Relaxed structures from a DFT study of the reaction SbH3(g) → SbH2* + H* (dissociative adsorption) at neighbouring atoms of two dimers in one row (bare Ge and bare Ge) on clean Ge(001)-2×1

They can include metastable forms and reference structures, such as a clean host or a free molecule. Learned potentials proposed many of the starting structures, and made any amorphous part.

A slab (Ge112H35Sb), relaxed in r2SCAN+rVV10 with the first 64 atoms held:
148
Lattice="16.001 0 0 0 16.001 0 0 0 25" pbc="T T F"
H 2 0.829 6
H 6 0.829 6
H 10.001 0.829 6
H 14.001 0.829 6
H 2 3.171 6
H 6 3.171 6
H 10.001 3.171 6
H 14.001 3.171 6
H 2 4.829 6
H 6 4.829 6
H 10.001 4.829 6
H 14.001 4.829 6
H 2 7.171 6
H 6 7.171 6
H 10.001 7.171 6
H 14.001 7.171 6
H 2 8.83 6
H 6 8.83 6
H 10.001 8.83 6
H 14.001 8.83 6
H 2 11.172 6
H 6 11.172 6
H 10.001 11.172 6
H 14.001 11.172 6
H 2 12.83 6
H 6 12.83 6
H 10.001 12.83 6
H 14.001 12.83 6
H 2 15.172 6
H 6 15.172 6
H 10.001 15.172 6
H 14.001 15.172 6
Ge 2 2 7
Ge 6 2 7
Ge 10.001 2 7
Ge 14.001 2 7
Ge 2 6 7
Ge 6 6 7
Ge 10.001 6 7
Ge 14.001 6 7
Ge 2 10.001 7
Ge 6 10.001 7
Ge 10.001 10.001 7
Ge 14.001 10.001 7
Ge 2 14.001 7
Ge 6 14.001 7
Ge 10.001 14.001 7
Ge 14.001 14.001 7
Ge 0 2 8.414
Ge 4 2 8.414
Ge 8.001 2 8.414
Ge 12.001 2 8.414
Ge 0 6 8.414
Ge 4 6 8.414
Ge 8.001 6 8.414
Ge 12.001 6 8.414
Ge 0 10.001 8.414
Ge 4 10.001 8.414
Ge 8.001 10.001 8.414
Ge 12.001 10.001 8.414
Ge 0 14.001 8.414
Ge 4 14.001 8.414
Ge 8.001 14.001 8.414
Ge 12.001 14.001 8.414
Ge 4.064 0 9.824
Ge 7.989 0 9.824
Ge 12.061 0 9.824
Ge 15.986 0 9.826
Ge 4.014 4 9.825
Ge 7.945 4.001 9.826
Ge 12.017 3.996 9.82
Ge 15.937 4.001 9.826
Ge 4.061 8 9.822
Ge 7.989 8.001 9.822
Ge 12.059 8 9.822
Ge 15.984 8.001 9.826
Ge 4.014 12.001 9.825
Ge 7.945 12.001 9.826
Ge 12.019 12.004 9.819
Ge 15.937 12 9.826
Ge 2.032 0.001 11.144
Ge 10.031 -0.001 11.149
Ge 1.968 4.001 11.147
Ge 9.981 3.996 11.144
Ge 2.03 8.001 11.143
Ge 10.03 8 11.144
Ge 1.968 12 11.146
Ge 9.982 12.003 11.143
Ge 6.032 0 11.329
Ge 14.027 0 11.332
Ge 5.973 4 11.328
Ge 13.967 4.002 11.33
Ge 6.029 8.001 11.323
Ge 14.024 8.001 11.329
Ge 5.973 12.002 11.328
Ge 13.968 12.001 11.331
Ge 1.997 2 12.536
Ge 10.001 1.997 12.538
Ge 1.995 6.004 12.536
Ge 9.997 5.992 12.518
Ge 1.995 9.998 12.537
Ge 9.997 10.008 12.518
Ge 1.997 14.001 12.534
Ge 10 14 12.535
Ge 6.001 2 12.79
Ge 13.993 2.001 12.792
Ge 6.003 6.002 12.786
Ge 13.977 6.002 12.793
Ge 6.002 10 12.783
Ge 13.977 10 12.792
Ge 6.001 14.002 12.791
Ge 13.992 14.001 12.794
Ge 3.914 1.872 14.128
Ge 11.907 1.875 14.138
Ge 0.081 2.126 14.128
Ge 8.085 2.13 14.131
Ge 0.072 5.864 14.123
Ge 8.112 5.874 14.077
Ge 3.916 6.126 14.125
Ge 11.888 6.146 14.135
Ge 3.916 9.88 14.124
Ge 11.888 9.859 14.136
Ge 0.072 10.134 14.122
Ge 8.112 10.127 14.074
Ge 0.082 13.872 14.128
Ge 8.087 13.872 14.131
Ge 3.913 14.134 14.127
Ge 11.905 14.131 14.137
Ge 0.983 -0.001 14.917
Ge 8.988 0.001 14.922
Ge 3.013 4 14.915
Ge 10.996 4.008 14.901
Ge 0.954 7.999 14.909
Ge 3.012 12.007 14.914
Ge 10.998 11.997 14.905
Ge 8.891 8.003 15.083
Ge 3.375 0.002 15.741
Ge 11.377 0.002 15.747
Ge 0.622 3.999 15.738
Ge 8.614 4.019 15.713
Ge 3.35 8.004 15.717
Ge 0.621 12 15.737
Ge 8.611 11.979 15.713
Ge 11.381 8.003 15.794
H 5.688 8.047 16.968
Sb 7.366 7.981 17.313
H 7.38 6.624 18.325
H 7.46 9.187 18.498

A slab (Ge112H35Sb), relaxed in r2SCAN+rVV10 with the first 64 atoms held:
148
Lattice="16.001 0 0 0 16.001 0 0 0 25" pbc="T T F"
H 2 0.829 6
H 6 0.829 6
H 10.001 0.829 6
H 14.001 0.829 6
H 2 3.171 6
H 6 3.171 6
H 10.001 3.171 6
H 14.001 3.171 6
H 2 4.829 6
H 6 4.829 6
H 10.001 4.829 6
H 14.001 4.829 6
H 2 7.171 6
H 6 7.171 6
H 10.001 7.171 6
H 14.001 7.171 6
H 2 8.83 6
H 6 8.83 6
H 10.001 8.83 6
H 14.001 8.83 6
H 2 11.172 6
H 6 11.172 6
H 10.001 11.172 6
H 14.001 11.172 6
H 2 12.83 6
H 6 12.83 6
H 10.001 12.83 6
H 14.001 12.83 6
H 2 15.172 6
H 6 15.172 6
H 10.001 15.172 6
H 14.001 15.172 6
Ge 2 2 7
Ge 6 2 7
Ge 10.001 2 7
Ge 14.001 2 7
Ge 2 6 7
Ge 6 6 7
Ge 10.001 6 7
Ge 14.001 6 7
Ge 2 10.001 7
Ge 6 10.001 7
Ge 10.001 10.001 7
Ge 14.001 10.001 7
Ge 2 14.001 7
Ge 6 14.001 7
Ge 10.001 14.001 7
Ge 14.001 14.001 7
Ge 0 2 8.414
Ge 4 2 8.414
Ge 8.001 2 8.414
Ge 12.001 2 8.414
Ge 0 6 8.414
Ge 4 6 8.414
Ge 8.001 6 8.414
Ge 12.001 6 8.414
Ge 0 10.001 8.414
Ge 4 10.001 8.414
Ge 8.001 10.001 8.414
Ge 12.001 10.001 8.414
Ge 0 14.001 8.414
Ge 4 14.001 8.414
Ge 8.001 14.001 8.414
Ge 12.001 14.001 8.414
Ge 4.069 0 9.826
Ge 7.993 0 9.821
Ge 12.059 0 9.821
Ge 15.983 0.001 9.832
Ge 4.026 4.002 9.829
Ge 7.955 3.998 9.821
Ge 12.003 3.997 9.82
Ge 15.926 4 9.823
Ge 4.073 8 9.823
Ge 8.002 8.001 9.825
Ge 12.048 8 9.823
Ge 15.968 8.001 9.823
Ge 4.026 11.997 9.829
Ge 7.955 12.003 9.822
Ge 12.003 12.004 9.819
Ge 15.928 12 9.824
Ge 2.038 0 11.147
Ge 10.031 0.002 11.146
Ge 1.963 3.989 11.132
Ge 2.025 8 11.119
Ge 1.965 12.007 11.135
Ge 9.976 4.012 11.161
Ge 10.033 8 11.166
Ge 9.977 11.989 11.161
Ge 6.037 0 11.328
Ge 14.022 0.001 11.333
Ge 5.991 4 11.326
Ge 13.956 3.999 11.325
Ge 6.04 8.001 11.326
Ge 14.013 8.001 11.33
Ge 5.991 12.001 11.326
Ge 13.955 12.005 11.323
Ge 1.994 2.005 12.544
Ge 10.002 1.998 12.531
Ge 1.995 6.005 12.504
Ge 9.973 5.999 12.549
Ge 1.997 9.991 12.513
Ge 9.972 10.002 12.549
Ge 1.996 13.996 12.54
Ge 10.003 14.005 12.527
Ge 6.026 2.001 12.787
Ge 13.97 2.002 12.792
Ge 6.092 5.999 12.784
Ge 13.939 5.996 12.787
Ge 6.089 10.004 12.785
Ge 13.936 10.008 12.783
Ge 6.025 14.001 12.788
Ge 13.969 14.001 12.791
Ge 3.957 6.006 14.034
Ge 3.96 9.995 14.046
Ge 3.934 1.858 14.121
Ge 11.892 1.878 14.144
Ge 0.063 2.122 14.123
Ge 8.1 2.138 14.139
Ge 0.053 5.835 14.082
Ge 0.047 10.171 14.081
Ge 0.065 13.886 14.116
Ge 8.102 13.865 14.135
Ge 3.932 14.147 14.12
Ge 11.891 14.126 14.143
Ge 8.147 5.952 14.167
Ge 11.873 6.162 14.154
Ge 11.873 9.84 14.154
Ge 8.145 10.048 14.166
Ge 0.978 0.003 14.914
Ge 8.987 0.001 14.918
Ge 2.994 3.951 14.933
Ge 10.986 4.019 14.905
Ge 0.775 8.006 14.9
Ge 10.987 11.985 14.903
Ge 2.992 12.054 14.932
Ge 3.246 7.997 15.288
Ge 8.803 8.001 15.365
Ge 3.373 0.002 15.735
Ge 0.596 3.999 15.735
Ge 8.61 4.024 15.728
Ge 0.592 12.009 15.729
Ge 8.611 11.979 15.724
Ge 11.377 0.001 15.753
Ge 11.351 8.002 15.81
H 8.101 8 16.744
H 5.313 7.106 17.502
Sb 3.908 8.022 17.848
H 3.002 6.589 18.107

A slab (Ge112H37Sb), relaxed in r2SCAN+rVV10 with the first 64 atoms held:
150
Lattice="16.001 0 0 0 16.001 0 0 0 25" pbc="T T F"
H 2 0.829 6
H 6 0.829 6
H 10.001 0.829 6
H 14.001 0.829 6
H 2 3.171 6
H 6 3.171 6
H 10.001 3.171 6
H 14.001 3.171 6
H 2 4.829 6
H 6 4.829 6
H 10.001 4.829 6
H 14.001 4.829 6
H 2 7.171 6
H 6 7.171 6
H 10.001 7.171 6
H 14.001 7.171 6
H 2 8.83 6
H 6 8.83 6
H 10.001 8.83 6
H 14.001 8.83 6
H 2 11.172 6
H 6 11.172 6
H 10.001 11.172 6
H 14.001 11.172 6
H 2 12.83 6
H 6 12.83 6
H 10.001 12.83 6
H 14.001 12.83 6
H 2 15.172 6
H 6 15.172 6
H 10.001 15.172 6
H 14.001 15.172 6
Ge 2 2 7
Ge 6 2 7
Ge 10.001 2 7
Ge 14.001 2 7
Ge 2 6 7
Ge 6 6 7
Ge 10.001 6 7
Ge 14.001 6 7
Ge 2 10.001 7
Ge 6 10.001 7
Ge 10.001 10.001 7
Ge 14.001 10.001 7
Ge 2 14.001 7
Ge 6 14.001 7
Ge 10.001 14.001 7
Ge 14.001 14.001 7
Ge 0 2 8.414
Ge 4 2 8.414
Ge 8.001 2 8.414
Ge 12.001 2 8.414
Ge 0 6 8.414
Ge 4 6 8.414
Ge 8.001 6 8.414
Ge 12.001 6 8.414
Ge 0 10.001 8.414
Ge 4 10.001 8.414
Ge 8.001 10.001 8.414
Ge 12.001 10.001 8.414
Ge 0 14.001 8.414
Ge 4 14.001 8.414
Ge 8.001 14.001 8.414
Ge 12.001 14.001 8.414
Ge 4.058 0.001 9.821
Ge 7.986 0.004 9.821
Ge 12.058 0.001 9.825
Ge 15.981 0 9.828
Ge 4.018 4 9.828
Ge 7.942 4 9.826
Ge 12.014 3.996 9.821
Ge 15.942 4 9.822
Ge 4.06 7.999 9.823
Ge 7.98 7.999 9.82
Ge 12.048 8 9.822
Ge 15.985 8.001 9.828
Ge 4.015 12 9.826
Ge 7.953 12.001 9.822
Ge 12.022 12.003 9.818
Ge 15.94 12.001 9.824
Ge 2.029 0 11.144
Ge 10.025 0 11.146
Ge 1.97 4.001 11.145
Ge 9.976 4 11.146
Ge 2.031 8 11.149
Ge 10.017 8.001 11.142
Ge 1.97 11.999 11.148
Ge 9.987 12 11.14
Ge 6.026 0.007 11.321
Ge 5.976 4.007 11.336
Ge 13.972 3.994 11.322
Ge 6.026 7.993 11.328
Ge 14.016 8.006 11.324
Ge 5.982 11.995 11.321
Ge 13.974 12.008 11.329
Ge 14.022 15.994 11.338
Ge 1.999 2 12.534
Ge 10.002 2 12.544
Ge 2.001 6 12.539
Ge 9.967 5.996 12.514
Ge 2.001 10 12.543
Ge 10.006 10.001 12.501
Ge 1.999 14.002 12.535
Ge 10.035 14.005 12.512
Ge 5.996 2.001 12.791
Ge 14.002 2.001 12.792
Ge 6.015 6.001 12.807
Ge 14.01 5.998 12.774
Ge 5.998 9.999 12.782
Ge 14 10.003 12.786
Ge 5.985 14.003 12.77
Ge 13.982 14 12.809
Ge 8.122 9.995 14.049
Ge 3.91 1.874 14.13
Ge 11.92 1.858 14.145
Ge 0.087 2.126 14.13
Ge 8.078 2.151 14.141
Ge 0.084 5.867 14.131
Ge 8.122 5.909 14.115
Ge 11.901 6.025 14.073
Ge 3.919 6.132 14.132
Ge 3.919 9.869 14.138
Ge 11.881 10.006 14.067
Ge 0.082 10.13 14.132
Ge 0.082 13.868 14.127
Ge 8.095 13.979 14.062
Ge 3.912 14.132 14.131
Ge 11.874 14.093 14.123
Ge 9.04 0.054 14.935
Ge 3.013 4.005 14.917
Ge 10.953 3.953 14.939
Ge 0.978 7.999 14.916
Ge 3.018 11.999 14.917
Ge 0.984 15.996 14.914
Ge 8.695 7.976 15.324
Ge 11.197 8.014 15.331
Ge 8.784 11.989 15.321
Ge 11.278 12.028 15.311
Ge 3.376 0.003 15.745
Ge 0.62 3.996 15.745
Ge 8.572 4.033 15.741
Ge 3.371 7.997 15.748
Ge 0.627 12.002 15.743
Ge 11.422 15.976 15.739
H 11.758 7.992 16.765
H 8.218 12.007 16.751
H 11.777 11.991 16.767
H 6.147 8.049 17.155
Sb 7.745 8.17 17.782
H 7.828 6.469 17.981

A slab (Ge112H35Sb), relaxed in r2SCAN+rVV10 with the first 64 atoms held:
148
Lattice="16.001 0 0 0 16.001 0 0 0 25" pbc="T T F"
H 2 0.829 6
H 6 0.829 6
H 10.001 0.829 6
H 14.001 0.829 6
H 2 3.171 6
H 6 3.171 6
H 10.001 3.171 6
H 14.001 3.171 6
H 2 4.829 6
H 6 4.829 6
H 10.001 4.829 6
H 14.001 4.829 6
H 2 7.171 6
H 6 7.171 6
H 10.001 7.171 6
H 14.001 7.171 6
H 2 8.83 6
H 6 8.83 6
H 10.001 8.83 6
H 14.001 8.83 6
H 2 11.172 6
H 6 11.172 6
H 10.001 11.172 6
H 14.001 11.172 6
H 2 12.83 6
H 6 12.83 6
H 10.001 12.83 6
H 14.001 12.83 6
H 2 15.172 6
H 6 15.172 6
H 10.001 15.172 6
H 14.001 15.172 6
Ge 2 2 7
Ge 6 2 7
Ge 10.001 2 7
Ge 14.001 2 7
Ge 2 6 7
Ge 6 6 7
Ge 10.001 6 7
Ge 14.001 6 7
Ge 2 10.001 7
Ge 6 10.001 7
Ge 10.001 10.001 7
Ge 14.001 10.001 7
Ge 2 14.001 7
Ge 6 14.001 7
Ge 10.001 14.001 7
Ge 14.001 14.001 7
Ge 0 2 8.414
Ge 4 2 8.414
Ge 8.001 2 8.414
Ge 12.001 2 8.414
Ge 0 6 8.414
Ge 4 6 8.414
Ge 8.001 6 8.414
Ge 12.001 6 8.414
Ge 0 10.001 8.414
Ge 4 10.001 8.414
Ge 8.001 10.001 8.414
Ge 12.001 10.001 8.414
Ge 0 14.001 8.414
Ge 4 14.001 8.414
Ge 8.001 14.001 8.414
Ge 12.001 14.001 8.414
Ge 4.054 0.002 9.817
Ge 7.98 -0.002 9.821
Ge 12.062 -0.001 9.821
Ge 15.987 0.002 9.821
Ge 4.015 4.001 9.829
Ge 7.941 4 9.83
Ge 12.011 3.995 9.824
Ge 15.936 4.001 9.825
Ge 4.064 7.999 9.822
Ge 7.991 8.004 9.834
Ge 12.06 8.002 9.825
Ge 15.991 7.999 9.825
Ge 4.013 11.999 9.825
Ge 7.942 12 9.822
Ge 12.023 12.002 9.817
Ge 15.941 12 9.823
Ge 2.028 0.002 11.144
Ge 10.027 0.006 11.139
Ge 1.966 4.003 11.147
Ge 2.035 7.997 11.146
Ge 1.969 11.995 11.148
Ge 9.982 11.985 11.133
Ge 9.974 4.004 11.152
Ge 10.04 7.986 11.163
Ge 6.018 0.015 11.317
Ge 14.031 0.011 11.323
Ge 5.972 4.015 11.338
Ge 13.966 4.005 11.328
Ge 6.024 7.988 11.33
Ge 14.031 7.99 11.322
Ge 5.975 11.991 11.326
Ge 13.973 11.998 11.326
Ge 1.994 2 12.535
Ge 10 1.992 12.538
Ge 1.996 6.001 12.543
Ge 1.996 9.995 12.542
Ge 9.975 10.01 12.534
Ge 1.994 14 12.528
Ge 9.996 13.99 12.501
Ge 9.968 5.987 12.55
Ge 5.988 2.007 12.788
Ge 13.994 2.006 12.79
Ge 6.017 6.005 12.82
Ge 13.974 5.999 12.796
Ge 5.981 9.989 12.786
Ge 13.996 9.991 12.777
Ge 5.957 14.01 12.759
Ge 14.013 14.009 12.773
Ge 3.905 1.878 14.131
Ge 11.906 1.897 14.132
Ge 0.078 2.137 14.13
Ge 8.07 2.176 14.128
Ge 0.068 5.87 14.122
Ge 8.118 5.944 14.137
Ge 3.915 6.136 14.136
Ge 11.889 6.152 14.139
Ge 11.912 9.804 14.113
Ge 3.908 9.862 14.142
Ge 8.084 9.931 14.081
Ge 0.073 10.126 14.124
Ge 0.087 13.878 14.124
Ge 8.055 14.008 14.058
Ge 3.896 14.133 14.132
Ge 11.917 14.166 14.09
Ge 0.979 0.009 14.915
Ge 9.007 0.078 14.933
Ge 3.008 4.01 14.919
Ge 10.981 4.028 14.905
Ge 0.965 7.996 14.913
Ge 3.007 11.995 14.913
Ge 11.2 11.985 14.883
Ge 8.728 11.984 15.26
Ge 8.794 7.967 15.377
Ge 3.371 0.007 15.745
Ge 11.4 0.01 15.74
Ge 0.615 4.007 15.742
Ge 8.603 4.044 15.725
Ge 0.613 12.001 15.735
Ge 3.355 7.994 15.755
Ge 11.348 7.995 15.783
H 8.402 12.034 16.762
H 6.024 7.958 16.963
Sb 7.561 8.145 17.717
H 7.687 6.45 17.947

A slab (Ge112H35Sb), relaxed in r2SCAN+rVV10 with the first 64 atoms held:
148
Lattice="16.001 0 0 0 16.001 0 0 0 25" pbc="T T F"
H 2 0.829 6
H 6 0.829 6
H 10.001 0.829 6
H 14.001 0.829 6
H 2 3.171 6
H 6 3.171 6
H 10.001 3.171 6
H 14.001 3.171 6
H 2 4.829 6
H 6 4.829 6
H 10.001 4.829 6
H 14.001 4.829 6
H 2 7.171 6
H 6 7.171 6
H 10.001 7.171 6
H 14.001 7.171 6
H 2 8.83 6
H 6 8.83 6
H 10.001 8.83 6
H 14.001 8.83 6
H 2 11.172 6
H 6 11.172 6
H 10.001 11.172 6
H 14.001 11.172 6
H 2 12.83 6
H 6 12.83 6
H 10.001 12.83 6
H 14.001 12.83 6
H 2 15.172 6
H 6 15.172 6
H 10.001 15.172 6
H 14.001 15.172 6
Ge 2 2 7
Ge 6 2 7
Ge 10.001 2 7
Ge 14.001 2 7
Ge 2 6 7
Ge 6 6 7
Ge 10.001 6 7
Ge 14.001 6 7
Ge 2 10.001 7
Ge 6 10.001 7
Ge 10.001 10.001 7
Ge 14.001 10.001 7
Ge 2 14.001 7
Ge 6 14.001 7
Ge 10.001 14.001 7
Ge 14.001 14.001 7
Ge 0 2 8.414
Ge 4 2 8.414
Ge 8.001 2 8.414
Ge 12.001 2 8.414
Ge 0 6 8.414
Ge 4 6 8.414
Ge 8.001 6 8.414
Ge 12.001 6 8.414
Ge 0 10.001 8.414
Ge 4 10.001 8.414
Ge 8.001 10.001 8.414
Ge 12.001 10.001 8.414
Ge 0 14.001 8.414
Ge 4 14.001 8.414
Ge 8.001 14.001 8.414
Ge 12.001 14.001 8.414
Ge 4.056 0.002 9.82
Ge 7.984 0.002 9.821
Ge 12.057 0 9.826
Ge 15.982 0 9.827
Ge 4.017 4 9.826
Ge 7.942 4 9.825
Ge 12.015 3.996 9.82
Ge 15.944 4 9.821
Ge 4.06 7.999 9.822
Ge 7.981 8 9.823
Ge 12.048 8.001 9.825
Ge 15.986 8.001 9.826
Ge 4.016 12.001 9.825
Ge 7.954 11.999 9.827
Ge 12.022 12.002 9.82
Ge 15.942 12.002 9.823
Ge 2.028 0.001 11.144
Ge 1.971 4.001 11.146
Ge 9.978 3.997 11.144
Ge 2.031 8 11.147
Ge 1.971 12 11.147
Ge 10.023 15.998 11.148
Ge 10.02 7.997 11.153
Ge 9.992 11.994 11.151
Ge 6.023 0.01 11.319
Ge 5.974 4.006 11.334
Ge 13.974 3.993 11.318
Ge 6.023 7.992 11.329
Ge 14.02 8.004 11.322
Ge 5.979 11.998 11.323
Ge 13.976 12.011 11.328
Ge 14.023 15.999 11.334
Ge 1.999 2 12.534
Ge 9.999 1.997 12.538
Ge 2.001 6.001 12.538
Ge 9.956 5.993 12.521
Ge 2 9.999 12.54
Ge 9.978 9.994 12.528
Ge 1.998 14.002 12.534
Ge 10.024 13.997 12.521
Ge 5.996 2.002 12.791
Ge 14.001 2.003 12.79
Ge 6.009 5.998 12.806
Ge 14.015 5.997 12.769
Ge 5.985 9.999 12.781
Ge 14.008 10.003 12.78
Ge 5.979 14.008 12.768
Ge 13.987 14.005 12.804
Ge 3.91 1.874 14.13
Ge 11.915 1.872 14.132
Ge 0.086 2.129 14.129
Ge 8.079 2.154 14.136
Ge 0.085 5.867 14.13
Ge 8.109 5.9 14.119
Ge 11.913 6.039 14.074
Ge 3.916 6.133 14.133
Ge 3.912 9.87 14.138
Ge 8.088 9.992 14.072
Ge 11.903 10.009 14.077
Ge 0.083 10.133 14.13
Ge 0.083 13.872 14.126
Ge 8.081 13.985 14.071
Ge 3.909 14.135 14.131
Ge 11.886 14.115 14.12
Ge 0.984 -0.001 14.916
Ge 9.037 0.057 14.932
Ge 3.013 4.005 14.918
Ge 10.961 3.969 14.928
Ge 0.975 8 14.914
Ge 3.014 12.002 14.917
Ge 8.681 7.969 15.325
Ge 8.778 11.991 15.32
Ge 11.289 12.039 15.307
Ge 11.208 8.017 15.356
Ge 3.376 0.005 15.745
Ge 0.62 3.998 15.745
Ge 8.58 4.029 15.744
Ge 3.367 7.998 15.749
Ge 0.621 12.004 15.742
Ge 11.419 15.995 15.731
H 8.214 12.017 16.752
H 6.13 8.031 17.149
Sb 7.725 8.141 17.784
H 7.801 6.437 17.961
